Relaxed point defects in Sb8Se3S9 (P-1)

Each is one defect in a periodic cell, named by the atoms that it adds and removes. Nearby atoms may have rearranged, and its site needn't be the most stable one. Unless it was free, the lattice is the bulk crystal's, which may come from another functional.

Sn in place of one Sb atom (S36Sb31Se12Sn, charge +1), relaxed in r2SCAN+rVV10:
80
Lattice="3.897 -0.0726 11.6005 7.7452 11.2952 0.0063 -7.7472 11.2939 0.0051" pbc="T T T"
Sb -0.982 7.523 0.343
Sb -4.782 7.576 0.344
Sb 2.929 7.592 0.323
Sb -0.982 18.814 0.333
S -4.839 12.704 0.544
S 2.907 12.697 0.535
Se 6.797 12.79 0.645
Se -0.97 12.78 0.651
S 0.988 6.317 1.403
S 0.99 17.609 1.409
S -2.884 6.275 1.5
S -2.916 17.576 1.455
Sb -6.722 10.842 1.738
Sb -2.956 10.925 1.706
Sb 1.001 10.854 1.743
Sb 4.791 10.918 1.701
S -4.837 9.097 2.373
S 2.909 9.106 2.358
Se -0.982 9.086 2.502
Se 6.762 9.079 2.491
Se 1.024 14.722 3.322
Se 0.889 3.481 3.391
S -2.935 14.796 3.417
S 4.937 14.814 3.535
Sb 2.926 5.263 4.089
Sb 2.969 16.537 4.098
Sb -0.958 16.582 4.067
S 2.912 11.94 4.382
S -4.84 11.965 4.363
S -0.972 11.979 4.385
S 6.778 11.954 4.448
Sn -0.967 4.978 4.559
S -2.69 6.791 5.189
S 0.794 6.795 5.186
S 4.861 7.029 5.231
S 0.968 18.27 5.204
Sb -2.887 13.304 5.435
Sb 0.953 13.191 5.49
Sb 0.973 1.801 5.587
Sb 4.847 13.17 5.566
Sb 2.865 9.429 6.02
Sb 2.954 20.744 6.02
Sb 6.767 9.2 6.085
Sb -0.97 9.303 6.164
S -0.981 15.519 6.296
S 2.927 4.281 6.361
S 2.906 15.561 6.373
S 6.77 15.221 6.727
S 4.802 10.539 7.154
S -2.889 10.596 7.211
S 0.945 10.615 7.211
S 8.763 10.572 7.151
Sb 4.843 5.967 7.466
Sb 0.949 17.28 7.474
Sb 0.946 5.97 7.566
Sb 4.844 17.215 7.56
S 6.792 7.768 8.131
S -0.969 7.739 8.161
Se 2.852 7.816 8.181
Se 2.931 19.1 8.159
Se 4.874 13.446 9.123
Se -2.851 13.474 9.086
S 0.997 13.443 9.221
S 8.753 13.436 9.243
Sb -0.876 11.63 9.902
Sb 6.869 11.613 9.901
Sb 2.888 11.681 9.86
Sb 10.66 11.692 9.856
S 6.82 4.978 10.111
S 2.906 4.943 10.185
S 2.919 16.235 10.188
S 6.816 16.269 10.182
Se -2.872 9.754 10.948
Se 4.865 9.765 10.944
S 0.991 9.856 11.06
S 8.752 9.86 11.052
Sb 4.891 3.734 11.239
Sb 0.957 14.954 11.25
Sb 8.728 14.94 11.283
Sb 4.878 15.016 11.279

Sn in place of one Sb atom (S36Sb31Se12Sn, atomic moments summing to 0.7 μB), relaxed in r2SCAN+rVV10:
80
Lattice="3.897 -0.0726 11.6005 7.7452 11.2952 0.0063 -7.7472 11.2939 0.0051" pbc="T T T"
Sb -0.992 7.498 0.332
Sb -4.818 7.566 0.319
Sb 2.927 7.578 0.32
Sb -0.995 18.803 0.333
S -4.859 12.648 0.534
S 2.889 12.673 0.541
Se -0.974 12.748 0.642
Se 6.777 12.753 0.638
S 0.984 6.293 1.389
S 0.977 17.591 1.398
S -2.923 6.263 1.457
S -2.929 17.558 1.456
Sb -6.752 10.828 1.745
Sb -2.984 10.888 1.707
Sb 4.771 10.893 1.704
Sb 0.99 10.83 1.754
S -4.853 9.075 2.364
S 2.896 9.075 2.365
Se -0.997 9.048 2.514
Se 6.745 9.051 2.498
Se 1.007 3.447 3.325
Se 1.028 14.722 3.33
S -2.901 14.788 3.43
S 4.872 14.797 3.436
Sb 2.996 5.232 4.078
Sb -0.949 5.302 4.111
Sb 2.948 16.525 4.094
Sb -0.943 16.581 4.112
S -4.831 11.941 4.367
S 2.955 11.938 4.376
S -0.951 11.97 4.368
S 6.797 11.971 4.367
S 0.977 18.247 5.232
S 4.889 7.001 5.256
S -2.828 7.092 5.298
S 0.929 7.052 5.275
Sb -2.882 13.244 5.445
Sb 4.88 13.274 5.436
Sb 0.978 1.885 5.474
Sb 0.995 13.144 5.497
Sb 2.95 9.387 6.089
Sb 2.901 20.697 6.102
Sn -0.958 9.191 6.175
Sb 6.793 9.268 6.154
S 2.919 4.269 6.342
S -0.958 15.494 6.322
S 6.784 15.542 6.34
S 2.94 15.552 6.353
S -2.929 10.594 7.15
S 1.029 10.602 7.149
S 4.886 10.577 7.21
S 8.701 10.617 7.213
Sb 0.944 6.008 7.522
Sb 4.86 5.953 7.484
Sb 0.965 17.26 7.494
Sb 4.881 17.299 7.53
S 6.803 7.732 8.148
S -0.949 7.716 8.239
Se 2.914 7.817 8.253
Se 2.884 19.116 8.26
Se -2.868 13.432 9.092
Se 4.871 13.442 9.097
S 0.979 13.413 9.224
S 8.728 13.421 9.229
Sb 2.874 11.661 9.839
Sb 10.626 11.658 9.84
Sb -0.897 11.585 9.884
Sb 6.847 11.602 9.891
S 6.808 4.94 10.119
S 2.9 4.907 10.199
S 2.892 16.201 10.197
S 6.802 16.222 10.154
Se -2.899 9.736 10.946
Se 4.849 9.744 10.956
S 0.988 9.821 11.057
S 8.731 9.829 11.054
Sb 4.876 3.697 11.247
Sb 0.949 14.927 11.261
Sb 8.697 14.908 11.277
Sb 4.865 14.981 11.267

Sn in place of one Sb atom (S72Sb63Se24Sn, charge -1), relaxed in r2SCAN+rVV10:
160
Lattice="11.6432 -0.072 11.6011 -3.8502 11.2213 11.6056 -3.8483 -11.3678 11.5942" pbc="T T T"
Sb 1.002 -0.442 1.764
S 2.917 0.642 4.411
S -0.97 0.673 4.409
Sb 0.969 1.886 5.503
Sb 2.93 -1.93 6.126
Sb -0.959 -2.031 6.178
S -0.968 4.211 6.358
S 0.983 -0.699 7.229
S 4.866 -0.727 7.235
S -0.939 -3.553 8.187
Se 2.903 -3.485 8.299
Se -2.868 2.167 9.107
Se 4.879 2.167 9.102
S 0.992 2.137 9.245
Sb -0.891 0.329 9.909
Sb 6.863 0.332 9.912
Sb 2.896 0.393 9.862
S -0.92 -6.34 10.159
S -0.922 4.936 10.173
S 2.917 4.925 10.219
Se -2.89 -1.539 10.961
Se 4.861 -1.537 10.968
Se -2.889 9.763 10.961
S 0.991 -1.451 11.067
S 8.737 -1.448 11.071
Sb -2.854 -7.581 11.283
Sb 0.975 3.639 11.294
Sb -2.858 3.705 11.293
Sb 4.891 3.717 11.276
Sb -0.922 -3.773 11.945
Sb 6.825 -3.764 11.947
Sb -0.924 7.524 11.937
Sb 2.907 -3.837 11.954
S -0.943 1.323 12.164
S 6.804 1.327 12.166
Se 2.942 1.406 12.267
S -2.872 -5.046 13.016
S 4.879 -5.048 13.014
S -2.87 6.246 13.01
S 0.973 -5.073 13.079
S 0.967 6.218 13.073
Sb 0.943 -0.455 13.321
Sb 8.689 -0.445 13.321
Sb -2.847 -0.527 13.366
Sb 4.903 -0.52 13.372
S -0.942 -2.265 13.99
S 6.808 -2.263 13.994
S -0.942 9.033 13.984
Se 2.916 -2.292 14.132
Se 10.665 -2.288 14.127
Se -2.853 -7.937 14.931
Se -2.844 3.36 14.944
Se 4.883 3.356 14.919
S 1.002 -7.874 15.03
S 0.984 3.43 15.036
S 8.737 3.425 15.046
Sb -4.812 -6.077 15.737
Sb -0.927 -6.11 15.727
Sb 2.914 -6.102 15.714
Sb 6.84 -6.116 15.715
Sb -4.818 5.165 15.717
Sb -0.913 5.18 15.717
Sb 2.947 5.194 15.717
Sb 6.855 5.183 15.734
S -0.929 0.583 15.986
S 2.918 0.596 15.996
S 6.812 0.572 16.012
S -4.816 0.652 15.985
S -2.87 -4.412 16.836
S 4.86 6.894 16.848
S 1.023 -4.352 16.874
S 4.861 -4.379 16.853
S 8.765 -4.331 16.885
S -2.884 6.914 16.855
S 1.022 6.964 16.891
Sb 1.004 -9.372 17.046
Sb 1.017 1.916 17.045
Sb -2.864 1.778 17.143
Sb 4.867 1.823 17.092
Sb 8.75 1.924 17.057
Sn -4.815 -2.039 17.626
Sb 6.823 -1.999 17.729
Sb -0.918 -1.912 17.737
Sb 2.942 -2.102 17.781
Sb 2.934 9.193 17.788
S 2.934 -7.161 17.943
S 2.919 4.133 17.944
S -0.899 -7.136 17.969
S 6.824 -7.102 17.979
S -4.821 4.141 17.958
S -0.914 4.193 17.983
S 6.806 4.156 17.974
S 1.05 -0.777 18.846
S 4.879 -0.766 18.827
S 8.764 -0.8 18.837
S -2.761 -0.668 18.832
Sb 0.986 -5.396 19.101
Sb 4.847 -5.375 19.109
Sb 8.76 -5.389 19.108
Sb -2.935 -5.322 19.141
Sb -2.888 5.912 19.11
Sb 1.026 5.912 19.116
Sb 4.886 5.902 19.106
Sb 8.81 5.964 19.149
S -4.796 -3.63 19.793
S 2.946 -3.625 19.788
S 2.968 7.667 19.793
Se 6.795 -3.556 19.899
Se -0.957 -3.538 19.884
Se 6.802 7.748 19.893
Se -6.713 2.103 20.71
Se 1.033 2.104 20.696
S 4.885 -9.22 20.832
S -2.86 2.076 20.844
S 4.887 2.07 20.841
Sb -0.969 0.33 21.448
Sb -4.739 0.247 21.5
Sb 2.999 0.257 21.509
Sb 6.789 0.326 21.462
S 2.974 -6.413 21.751
S 6.818 -6.442 21.819
S -0.931 4.854 21.826
S 2.978 4.884 21.758
S 6.817 4.852 21.825
Se 1.008 -1.612 22.562
S -2.858 -1.515 22.658
S 4.885 -1.524 22.667
Sb 4.868 -7.724 22.879
Sb -2.875 3.571 22.895
Sb 1.044 3.638 22.877
Sb 4.868 3.575 22.887
Sb -0.946 -3.912 23.545
Sb 6.798 -3.913 23.548
Sb 2.972 -3.837 23.543
Sb 6.799 7.385 23.555
S -4.793 1.25 23.752
S 2.952 1.251 23.764
Se 6.834 -9.949 23.86
Se -0.91 1.347 23.867
Se 6.83 1.336 23.868
S 1.023 -5.121 24.61
S 4.867 -5.149 24.674
S 4.87 6.148 24.681
Sb -2.91 -0.518 24.914
Sb 4.831 -0.529 24.921
Sb 1.045 -0.593 24.964
S 2.952 -2.338 25.591
Se -0.941 -2.364 25.722
Se 6.809 -2.368 25.726
Se 1.049 3.292 26.531
S 4.878 3.353 26.655
S -0.916 0.519 27.599
S 2.956 0.507 27.582
S 4.902 -4.44 28.469
Sb 1.007 1.735 28.694
Sb 4.891 1.807 28.683
Sb 2.968 -1.991 29.344
S 0.995 -0.819 30.445
S 4.811 -0.783 30.44
Sb 2.957 0.254 33.047

One interstitial H atom (HS36Sb32Se12, charge +1), loosely relaxed in r2SCAN+rVV10:
81
Lattice="3.897 -0.0726 11.6005 7.7452 11.2952 0.0063 -7.7472 11.2939 0.0051" pbc="T T T"
Sb -0.985 7.508 0.345
Sb -4.805 7.552 0.329
Sb 2.934 7.557 0.343
Sb -0.989 18.802 0.358
S -4.849 12.663 0.543
S 2.899 12.656 0.534
Se -0.964 12.753 0.645
Se 6.777 12.777 0.614
S 0.989 6.297 1.415
S 0.994 17.583 1.407
S -2.921 6.259 1.473
S -2.925 17.552 1.483
Sb -6.722 10.793 1.744
Sb 0.993 10.842 1.744
Sb -2.959 10.913 1.701
Sb 4.754 10.874 1.699
S -4.845 9.077 2.372
S 2.906 9.087 2.378
Se 6.755 9.048 2.523
Se -0.994 9.061 2.504
Se 1.03 3.455 3.327
H 6.801 12.841 3.318
Se 0.983 14.704 3.349
S -2.873 14.781 3.459
S 4.838 14.802 3.453
Sb -0.954 5.346 4.13
Sb 2.991 5.266 4.095
Sb -0.953 16.536 4.109
Sb 2.916 16.552 4.082
S -0.965 11.93 4.376
S -4.788 11.968 4.437
S 6.802 12.038 4.414
S 2.9 11.972 4.468
S 0.979 6.977 5.245
S -2.886 7.01 5.265
S 4.853 6.994 5.306
S 0.999 18.236 5.28
Sb 1.114 2.041 5.543
Sb 0.93 13.143 5.53
Sb -2.845 13.248 5.474
Sb 4.713 13.465 5.549
Sb -0.972 9.293 6.132
Sb 2.933 9.387 6.093
Sb 2.9 20.684 6.099
Sb 6.786 9.123 6.179
S 2.908 4.211 6.34
S 2.945 15.488 6.33
S 6.779 15.525 6.338
S -0.971 15.528 6.365
S 4.918 10.549 7.16
S -2.894 10.564 7.221
S 0.963 10.587 7.218
S 8.665 10.592 7.156
Sb 4.851 5.931 7.531
Sb 0.943 6.019 7.524
Sb 0.949 17.247 7.543
Sb 4.875 17.311 7.529
S 6.799 7.683 8.208
S -0.957 7.756 8.161
Se 2.9 7.821 8.267
Se 2.881 19.118 8.272
Se -2.861 13.443 9.094
Se 4.884 13.439 9.095
S 0.995 13.415 9.235
S 8.732 13.415 9.215
Sb 10.641 11.658 9.837
Sb -0.879 11.603 9.891
Sb 2.891 11.649 9.852
Sb 6.853 11.598 9.879
S 6.816 4.942 10.139
S 6.806 16.248 10.129
S 2.905 4.905 10.202
S 2.904 16.204 10.208
Se -2.894 9.734 10.948
Se 4.857 9.736 10.954
S 0.997 9.838 11.055
S 8.745 9.824 11.056
Sb 4.872 3.679 11.258
Sb 0.959 14.918 11.275
Sb 8.704 14.91 11.258
Sb 4.884 15.002 11.259

One interstitial H atom (HS36Sb32Se12, charge -1), loosely relaxed in r2SCAN+rVV10:
81
Lattice="3.897 -0.0726 11.6005 7.7452 11.2952 0.0063 -7.7472 11.2939 0.0051" pbc="T T T"
Sb -4.812 7.549 0.309
Sb -0.994 7.483 0.272
Sb 2.938 7.47 0.274
Sb -0.976 18.842 0.324
S 2.892 12.644 0.569
S -4.849 12.677 0.559
Se -0.966 12.746 0.628
Se 6.782 12.76 0.681
S 0.978 6.286 1.384
S 0.988 17.6 1.395
S -2.926 6.257 1.452
S -2.924 17.57 1.473
Sb -6.722 10.845 1.743
Sb 0.962 10.811 1.743
Sb -2.968 10.882 1.698
Sb 4.777 10.857 1.731
S -4.834 9.073 2.35
S 2.868 9.066 2.312
Se -1.013 9.028 2.479
Se 6.777 9.044 2.5
Se 1.05 3.43 3.338
Se 0.998 14.659 3.376
S 4.831 14.737 3.407
S -2.911 14.775 3.447
Sb -0.904 5.288 4.109
Sb -0.931 16.475 4.117
Sb 2.929 16.491 4.108
Sb 2.959 5.315 4.155
H 4.782 9.855 4.381
S -4.807 11.899 4.376
S -1.018 11.955 4.384
S 2.852 11.963 4.403
S 6.852 11.975 4.466
S 0.926 6.917 5.221
S -2.877 6.973 5.248
S 0.979 18.199 5.246
S 4.862 7.011 5.29
Sb 3.365 9.655 5.426
Sb -2.918 13.281 5.449
Sb 1.039 1.896 5.497
Sb 4.986 13.461 5.509
Sb 0.88 13.03 5.651
Sb 2.925 20.654 6.115
Sb -0.948 9.417 6.187
Sb 6.855 9.354 6.192
S 6.738 15.375 6.277
S 2.933 4.278 6.389
S -0.995 15.471 6.357
S 2.954 15.504 6.376
S 4.906 10.498 7.241
S -2.958 10.573 7.243
S 8.785 10.6 7.279
S 0.742 10.789 7.284
Sb 0.868 17.239 7.506
Sb 4.825 17.271 7.487
Sb 0.976 6.137 7.583
Sb 4.73 6.065 7.561
S 6.812 7.742 8.17
S -0.959 7.802 8.168
Se 2.825 7.837 8.271
Se 2.88 19.058 8.263
Se 4.9 13.44 9.118
Se -2.879 13.463 9.099
S 0.986 13.431 9.268
S 8.733 13.422 9.273
Sb 2.91 11.62 9.842
Sb -0.846 11.631 9.858
Sb 6.878 11.62 9.908
Sb 10.649 11.658 9.886
S 6.815 4.93 10.182
S 2.904 16.181 10.219
S 6.81 16.23 10.161
S 2.892 4.873 10.253
Se 4.843 9.732 10.936
Se -2.894 9.729 10.962
S 0.995 9.846 11.028
S 8.745 9.822 11.07
Sb 4.875 3.635 11.299
Sb 0.966 14.912 11.325
Sb 8.686 14.922 11.327
Sb 4.878 14.996 11.296

One interstitial H atom (HS36Sb32Se12, atomic moments summing to 0.7 μB), loosely relaxed in r2SCAN+rVV10:
81
Lattice="3.897 -0.0726 11.6005 7.7452 11.2952 0.0063 -7.7472 11.2939 0.0051" pbc="T T T"
Sb -0.991 7.497 0.298
Sb 2.934 7.474 0.278
Sb -4.814 7.551 0.319
Sb -0.969 18.833 0.332
S 2.904 12.648 0.564
S -4.856 12.674 0.565
Se -0.967 12.76 0.639
Se 6.786 12.76 0.684
S 0.976 6.289 1.397
S 0.993 17.585 1.401
S -2.913 6.256 1.457
S -2.927 17.565 1.474
Sb -6.739 10.826 1.742
Sb 0.973 10.821 1.728
Sb -2.967 10.885 1.699
Sb 4.786 10.863 1.725
S 2.87 9.075 2.314
S -4.827 9.074 2.355
Se -1.004 9.033 2.495
Se 6.766 9.03 2.521
Se 1.061 3.428 3.338
Se 0.982 14.646 3.426
S 4.817 14.733 3.412
S -2.905 14.76 3.449
Sb -0.919 5.282 4.103
Sb 2.967 5.286 4.13
Sb -0.933 16.452 4.135
Sb 2.93 16.489 4.13
H 4.794 9.869 4.338
S -4.812 11.891 4.378
S -1.033 11.929 4.389
S 2.813 11.979 4.419
S 6.853 11.988 4.471
S 0.916 6.916 5.208
S -2.873 6.956 5.248
S 4.865 7.05 5.248
S 0.968 18.191 5.247
Sb 3.403 9.682 5.401
Sb 1.038 1.891 5.504
Sb -2.933 13.26 5.459
Sb 4.995 13.471 5.525
Sb 0.848 12.976 5.684
Sb 2.924 20.643 6.108
Sb -0.965 9.402 6.174
Sb 6.855 9.359 6.176
S 6.746 15.395 6.295
S 2.953 4.291 6.389
S -1.033 15.496 6.408
S 2.942 15.509 6.406
S -2.962 10.56 7.247
S 4.91 10.49 7.256
S 8.783 10.593 7.279
S 0.766 10.745 7.278
Sb 4.77 6.078 7.483
Sb 0.892 17.249 7.52
Sb 4.803 17.251 7.494
Sb 0.974 6.143 7.559
S 6.799 7.743 8.162
S -0.954 7.784 8.16
Se 2.838 7.865 8.271
Se 2.882 19.065 8.283
Se 4.895 13.446 9.105
Se -2.872 13.469 9.089
S 0.981 13.436 9.25
S 8.738 13.422 9.255
Sb -0.85 11.642 9.867
Sb 2.908 11.632 9.86
Sb 6.875 11.63 9.9
Sb 10.649 11.668 9.885
S 2.894 4.889 10.234
S 6.813 4.946 10.176
S 2.904 16.177 10.219
S 6.813 16.231 10.155
Se -2.884 9.721 10.95
Se 4.848 9.745 10.918
S 0.989 9.844 11.031
S 8.751 9.831 11.064
Sb 4.87 3.651 11.283
Sb 0.964 14.901 11.318
Sb 8.696 14.926 11.307
Sb 4.88 14.992 11.294

One interstitial Cu atom (CuS36Sb32Se12, charge +1), relaxed in r2SCAN+rVV10:
81
Lattice="3.897 -0.0726 11.6005 7.7452 11.2952 0.0063 -7.7472 11.2939 0.0051" pbc="T T T"
Sb -0.991 7.507 0.324
Sb 2.93 7.518 0.319
Sb -4.806 7.575 0.329
Sb -0.986 18.811 0.325
S -4.852 12.645 0.578
S 2.907 12.698 0.583
Se -0.946 12.737 0.706
Se 6.77 12.729 0.675
S 0.971 6.256 1.373
S -2.908 17.521 1.44
S 0.986 17.6 1.401
S -2.914 6.26 1.462
Sb -2.991 10.896 1.732
Sb 4.836 10.92 1.732
Sb -6.738 10.821 1.765
Sb 0.941 10.837 1.802
S 2.902 8.989 2.411
S -4.842 9.068 2.378
Se -1.002 9.04 2.516
Se 6.755 9.045 2.509
Se 0.959 3.293 3.293
Se 1.025 14.707 3.343
S -2.864 14.642 3.393
S 4.849 14.773 3.444
Sb 2.962 4.936 3.906
Sb -0.993 5.238 4.056
Sb -0.919 16.538 4.061
Sb 2.954 16.566 4.083
Cu 2.911 7.763 4.297
S -4.824 11.893 4.402
S -0.936 11.963 4.418
S 6.772 11.964 4.417
S 2.926 11.975 4.495
S -2.853 7.008 5.233
S 0.927 7.068 5.181
S 4.907 7.115 5.196
S 0.952 18.243 5.204
Sb 0.984 1.796 5.547
Sb -2.89 13.191 5.492
Sb 4.89 13.321 5.507
Sb 0.954 13.226 5.559
Sb -0.966 9.267 6.125
Sb 6.774 9.272 6.124
Sb 2.913 20.672 6.093
Sb 2.915 9.619 6.199
S 2.927 4.271 6.268
S -1.013 15.523 6.298
S 6.814 15.534 6.31
S 2.929 15.565 6.344
S -2.912 10.569 7.201
S 8.732 10.605 7.206
S 4.929 10.63 7.281
S 0.901 10.663 7.279
Sb 4.818 6.037 7.43
Sb 0.984 6.052 7.447
Sb 0.929 17.264 7.481
Sb 4.879 17.26 7.481
S 6.789 7.745 8.13
S -0.946 7.751 8.141
Se 2.88 19.081 8.236
Se 2.895 7.867 8.262
Se -2.874 13.414 9.111
Se 4.884 13.441 9.139
S 8.738 13.409 9.244
S 1.007 13.4 9.266
Sb -0.879 11.586 9.922
Sb 6.858 11.615 9.949
Sb 10.626 11.646 9.863
Sb 2.898 11.661 9.903
S 6.81 4.935 10.122
S 6.815 16.241 10.135
S 2.904 4.916 10.17
S 2.906 16.207 10.195
Se -2.886 9.729 10.968
Se 4.873 9.733 11.021
S 0.997 9.829 11.083
S 8.723 9.811 11.11
Sb 4.864 3.717 11.243
Sb 8.701 14.933 11.268
Sb 0.964 14.95 11.275
Sb 4.892 15.013 11.279

One interstitial Cu atom (CuS36Sb32Se12, charge +3), loosely relaxed in r2SCAN+rVV10:
81
Lattice="3.897 -0.0726 11.6005 7.7452 11.2952 0.0063 -7.7472 11.2939 0.0051" pbc="T T T"
Sb -4.66 7.398 0.248
Sb -0.885 18.522 0.151
Sb -0.875 7.594 0.345
Sb 3.051 7.622 0.307
S -4.678 12.859 0.517
S 3.055 12.626 0.659
Se -0.863 12.745 0.69
Se -0.706 1.485 0.824
S 1.094 6.369 1.374
S 1.103 17.521 1.359
S -2.772 6.227 1.504
S -2.805 17.568 1.484
Sb -2.795 10.945 1.697
Sb 1.073 21.488 1.706
Sb 1.14 10.859 1.796
Sb 4.888 10.863 1.783
Cu 1.37 1.35 2.203
S -4.725 8.907 2.399
S 3.021 9.08 2.396
Se 6.814 8.846 2.511
Se -0.929 9.096 2.539
Se 0.848 3.431 3.34
Se 0.912 14.677 3.345
S -3.047 14.806 3.335
S 4.703 14.781 3.511
Sb -1.098 16.494 4.048
Sb 2.819 5.372 4.148
S -5.265 11.947 4.092
Sb 2.764 16.52 4.118
Sb -1.243 5.284 4.168
S 2.834 11.896 4.411
S -1.074 11.974 4.457
S 6.598 11.952 4.47
S 4.755 6.996 5.238
S 0.794 18.213 5.243
S -2.988 6.986 5.28
S 0.857 7.004 5.251
Sb -2.932 13.459 5.396
Sb 0.797 1.823 5.534
Sb 0.885 13.12 5.527
Sb 4.703 13.235 5.541
Sb 2.793 9.39 6.105
Sb 2.782 20.597 6.139
Sb -1.102 9.279 6.189
Sb 6.656 9.316 6.181
S -1.204 15.308 6.246
S 2.822 4.284 6.352
S 6.666 15.487 6.373
S 2.788 15.559 6.4
S -3.081 10.552 7.216
S 0.847 10.596 7.244
S 8.64 10.614 7.22
S 4.726 10.577 7.259
Sb 0.823 6.021 7.516
Sb 4.676 5.997 7.503
Sb 4.737 17.153 7.504
Sb 0.795 17.286 7.515
S -1.075 7.721 8.181
S 6.678 7.767 8.166
Se 2.792 7.822 8.282
Se 2.74 19.026 8.269
Se -2.756 13.529 9.088
S 1.13 13.449 9.238
Se 5.043 13.411 9.156
S 8.932 13.389 9.379
Sb 3.13 0.427 9.925
Sb 3.053 11.632 9.873
Sb -0.722 11.719 9.873
Sb 7.101 11.557 9.988
S 2.979 4.982 10.189
S 3.069 16.173 10.238
S 6.981 16.182 10.208
S -0.809 16.28 10.167
Se -2.708 9.583 10.846
Se 4.974 9.741 10.996
S 1.065 9.895 11.055
S 8.913 9.868 11.11
Sb 4.979 3.832 11.253
Sb 1.002 14.875 11.326
Sb 5.032 14.907 11.321
Sb 8.895 14.993 11.386

One interstitial Cu atom (CuS36Sb32Se12, charge -1), loosely relaxed in r2SCAN+rVV10:
81
Lattice="3.897 -0.0726 11.6005 7.7452 11.2952 0.0063 -7.7472 11.2939 0.0051" pbc="T T T"
Sb -1.334 18.466 0.037
Sb -0.965 7.408 0.366
Sb -4.869 7.457 0.37
S 2.881 12.893 0.524
S -4.861 12.649 0.56
Se -1.012 12.819 0.666
Se 6.774 12.841 0.669
S 0.755 6.064 1.512
S 4.707 6.147 1.501
S -2.92 6.301 1.514
S 1.067 17.514 1.484
Cu 2.652 7.23 1.564
Sb -3.031 10.905 1.703
Sb 4.74 10.811 1.816
Sb 0.881 22.008 1.794
Sb 1.009 10.773 1.869
S -4.894 9.08 2.387
Se 6.627 9.014 2.466
Se -0.967 9.06 2.523
S 2.86 9.168 2.588
Se 1.018 3.389 3.412
Se 0.993 14.691 3.403
S 4.927 14.734 3.443
S -2.886 14.765 3.512
Sb -0.914 5.213 4.091
Sb -0.98 16.555 4.105
Sb 2.89 16.562 4.072
Sb 2.998 5.283 4.189
S -4.774 11.948 4.433
S -0.943 11.946 4.437
S 6.891 11.944 4.505
S 2.93 12.007 4.548
S 1.045 18.198 5.191
S 1.023 6.992 5.286
S 4.871 6.983 5.273
S -2.888 7.058 5.297
Sb -2.848 13.223 5.518
Sb 1.074 1.893 5.601
Sb 0.96 13.176 5.604
Sb 4.786 13.479 5.578
Sb 6.83 9.719 5.898
Sb -0.939 9.252 6.14
Sb 2.961 9.397 6.118
Sb 2.95 20.631 6.096
S 3.006 15.453 6.318
S 2.932 4.251 6.438
S -0.964 15.536 6.361
S 6.809 15.523 6.393
S -2.874 10.543 7.203
S 0.987 10.573 7.237
S 4.927 10.594 7.257
S 8.744 10.625 7.256
Sb 4.886 5.947 7.523
Sb 0.951 17.288 7.497
Sb 4.927 17.288 7.515
Sb 1.003 6.01 7.551
S 6.863 7.696 8.07
S -0.938 7.755 8.181
Se 2.948 7.836 8.296
Se 2.901 19.114 8.263
Se -2.854 13.457 9.133
Se 4.802 13.53 9.133
S 8.748 13.5 9.233
S 0.975 13.378 9.255
Sb -0.931 11.541 9.918
Sb 2.93 11.613 9.909
Sb 6.814 11.715 9.93
Sb 10.636 11.703 9.894
S -0.925 16.147 10.032
S 2.914 4.936 10.224
S 6.794 16.258 10.199
S 2.841 16.172 10.274
Sb 7.427 7.221 10.724
Se -2.955 9.757 10.945
Se 4.908 9.851 11.013
S 0.996 9.862 11.059
S 8.671 9.996 11.07
Sb 4.795 3.721 11.346
Sb 8.675 14.868 11.316
Sb 0.928 14.699 11.353
Sb 4.923 14.998 11.387

One interstitial Cu atom (CuS36Sb32Se12, atomic moments summing to 0.5 μB), relaxed in r2SCAN+rVV10:
81
Lattice="3.897 -0.0726 11.6005 7.7452 11.2952 0.0063 -7.7472 11.2939 0.0051" pbc="T T T"
Sb -4.83 7.56 0.347
Sb -0.962 7.438 0.369
Sb -1.03 18.728 0.371
S -4.862 12.615 0.585
Se -0.994 12.798 0.648
S 2.887 12.771 0.554
Se 6.797 12.856 0.657
S -2.974 17.479 1.401
S 0.798 6.084 1.467
S -2.95 6.293 1.488
S 0.991 17.604 1.465
Cu 2.702 7.194 1.673
Sb -2.984 10.901 1.722
Sb -6.767 10.829 1.762
Sb 1.014 10.769 1.837
Sb 4.725 10.868 1.788
S -4.866 9.101 2.384
Se -0.965 9.035 2.524
Se 6.68 9.046 2.525
S 2.894 9.198 2.567
Se 0.988 3.401 3.388
Se 0.99 14.703 3.378
S 4.899 14.749 3.45
S -2.898 14.781 3.48
Sb -0.916 5.222 4.091
Sb -0.964 16.54 4.102
Sb 2.919 16.559 4.116
Sb 2.999 5.297 4.167
S -4.807 11.946 4.408
S -0.962 11.944 4.409
S 6.846 11.922 4.503
S 2.921 12.001 4.509
S 1.02 18.208 5.213
S 1.007 6.99 5.278
S 4.836 6.974 5.267
S -2.922 7.063 5.318
Sb -2.878 13.222 5.478
Sb 1.051 1.896 5.568
Sb 0.944 13.165 5.569
Sb 4.778 13.432 5.554
Sb 6.808 9.695 5.962
Sb -0.962 9.255 6.145
Sb 2.937 9.37 6.121
Sb 2.933 20.585 6.14
S 2.98 15.462 6.338
S 2.901 4.238 6.403
S -0.977 15.52 6.351
S 6.783 15.535 6.384
S -2.891 10.543 7.207
S 0.969 10.578 7.223
S 4.885 10.596 7.267
S 8.717 10.624 7.275
Sb 4.846 5.935 7.512
Sb 0.965 5.989 7.537
Sb 0.915 17.262 7.491
Sb 4.903 17.286 7.538
S 6.794 7.68 8.072
S -0.952 7.751 8.182
Se 2.917 7.819 8.293
Se 2.863 19.101 8.309
Se -2.838 13.451 9.123
Se 4.846 13.465 9.126
S 8.731 13.465 9.246
S 0.988 13.371 9.255
Sb -0.89 11.57 9.913
Sb 2.934 11.59 9.897
Sb 6.845 11.645 9.936
Sb 10.637 11.713 9.878
S -0.925 16.147 10.031
S 2.89 4.898 10.232
S 6.784 16.26 10.175
S 2.887 16.196 10.275
Sb 7.378 7.194 10.735
Se -2.939 9.751 10.969
Se 4.906 9.767 11.007
S 1.002 9.833 11.078
S 8.737 9.943 11.088
Sb 4.781 3.664 11.347
Sb 1.019 14.799 11.318
Sb 8.655 14.905 11.306
Sb 4.89 14.971 11.306
